Relaxed structures: Zn0.4375Cd0.5625Se/Cd0.4375Mg0.5625S0.625Se0.375 on InP(001)

Each layer is strained to the substrate's lattice, and an alloy is one quasirandom cell.

Bulk Cd0.4375Mg0.5625S0.625Se0.375, strained in its (001) plane (7 Cd, 9 Mg, 10 S and 6 Se atoms), relaxed in r2SCAN+rVV10:
32
Lattice="8.3226 0 0 0 8.3226 0 0 0 11.537" pbc="T T T"
Mg 4.16 4.16 0.526
Cd 4.111 0.035 0.61
Cd 8.321 4.145 0.616
Cd 0.066 0.022 0.67
Se 2.167 4.102 2.114
Se 6.153 4.09 2.114
Se 6.225 0.044 2.179
S 2.112 0.062 2.175
Mg 2.174 2.024 3.638
Cd 2.163 6.283 3.603
Mg 6.138 2.084 3.698
Cd 6.159 6.206 3.68
Se 0.011 2.13 5.02
S 4.141 2.062 5.127
Se 0.025 6.2 5.142
S 4.135 6.259 5.227
Mg 4.104 4.143 6.495
Mg 4.163 0.02 6.552
Cd 8.299 0.044 6.629
Mg 0.056 4.123 6.61
S 2.107 4.087 7.923
S 6.153 0.008 8.016
S 2.153 0.067 7.961
Se 6.217 4.157 7.971
Mg 2.086 2.081 9.345
Cd 2.103 6.231 9.309
Mg 6.233 2.025 9.402
Mg 6.24 6.3 9.395
S 0.018 2.059 10.664
S 4.141 2.129 10.694
S 8.302 6.266 10.727
S 4.203 6.223 10.76

A superlattice of the two layers (26 Cd, 12 Mg, 13 S, 35 Se and 10 Zn atoms), relaxed in r2SCAN:
96
Lattice="8.3226 0 0 0 8.3226 0 0 0 35.1187" pbc="T T T"
Zn 0.025 0.038 0.737
Cd 4.125 0.038 0.676
Cd 4.106 4.111 0.719
Zn 0.03 4.115 0.755
Se 6.33 0.011 2.096
Se 6.335 4.15 2.133
Se 1.983 0.104 2.201
Se 1.961 4.043 2.259
Zn 2.014 2.049 3.682
Cd 6.282 2.064 3.725
Cd 2.031 6.256 3.691
Cd 6.296 6.259 3.695
Se 4.023 2.075 5.081
Se 0.119 1.959 5.229
Se 4.162 6.238 5.22
Se 0.002 6.356 5.359
Zn 0.035 0.036 6.75
Cd 0.035 4.117 6.721
Cd 4.106 0.043 6.76
Cd 4.096 4.109 6.753
Se 6.356 0.122 8.152
Se 1.947 -0.001 8.287
Se 6.246 4.047 8.261
Se 2.045 4.164 8.396
Zn 6.316 2.054 9.649
Zn 2.013 2.054 9.658
Zn 2.005 6.271 9.673
Cd 6.318 6.277 9.659
Se 4.165 2.045 10.857
Se 4.047 6.265 10.989
Se 0.002 2.072 11.104
Se 0.119 6.255 11.234
Zn 0.036 0.043 12.532
Cd 4.11 0.044 12.539
Zn 0.033 4.124 12.502
Cd 4.114 4.109 12.476
Se 6.347 0.003 13.909
Se 6.341 4.167 13.883
Se 1.963 0.124 14.049
Se 1.969 4.039 14.009
Zn 2.039 2.094 15.497
Cd 6.279 2.09 15.495
Cd 2.041 6.231 15.472
Cd 6.291 6.242 15.496
Se 4.048 2.135 16.904
Se 0.112 2.074 16.998
Se 4.158 6.217 17.033
Se 0.012 6.258 17.135
Cd 4.103 0.055 18.533
Mg 4.139 4.14 18.484
Cd 0.024 4.123 18.65
Cd 0.078 0.051 18.687
Se 6.2 0.064 20.127
Se 2.2 4.092 20.116
Se 6.132 4.074 20.062
S 2.143 0.07 20.155
Mg 2.188 2.019 21.604
Cd 6.155 6.209 21.604
Cd 2.179 6.29 21.563
Mg 6.145 2.091 21.652
Se 0.016 2.132 22.948
S 4.155 2.06 23.064
Se 0.02 6.203 23.062
S 4.151 6.257 23.167
Mg 4.112 4.136 24.395
Mg 4.175 0.021 24.453
Cd 8.304 0.044 24.547
Mg 0.059 4.129 24.513
S 2.172 0.07 25.85
S 2.117 4.084 25.804
S 6.149 0.012 25.906
Se 6.217 4.158 25.853
Mg 2.115 2.086 27.213
Cd 2.119 6.229 27.179
Mg 6.217 2.031 27.265
Mg 6.221 6.3 27.25
S 0.02 2.055 28.473
S 8.292 6.268 28.544
S 4.149 2.13 28.574
S 4.211 6.213 28.639
Cd 8.312 4.142 29.937
Mg 4.172 4.155 29.938
Cd 0.06 0.023 30.005
Cd 4.121 0.029 30.016
Se 2.131 4.098 31.449
S 2.082 0.058 31.528
Se 6.191 4.094 31.483
Se 6.258 0.048 31.552
Mg 2.109 2.035 32.947
Cd 2.097 6.267 32.928
Mg 6.212 2.093 33.043
Cd 6.238 6.208 33.043
S 4.133 2.086 34.294
S 4.127 6.226 34.435
Se 0.027 2.083 34.463
Se 0.051 6.232 34.596
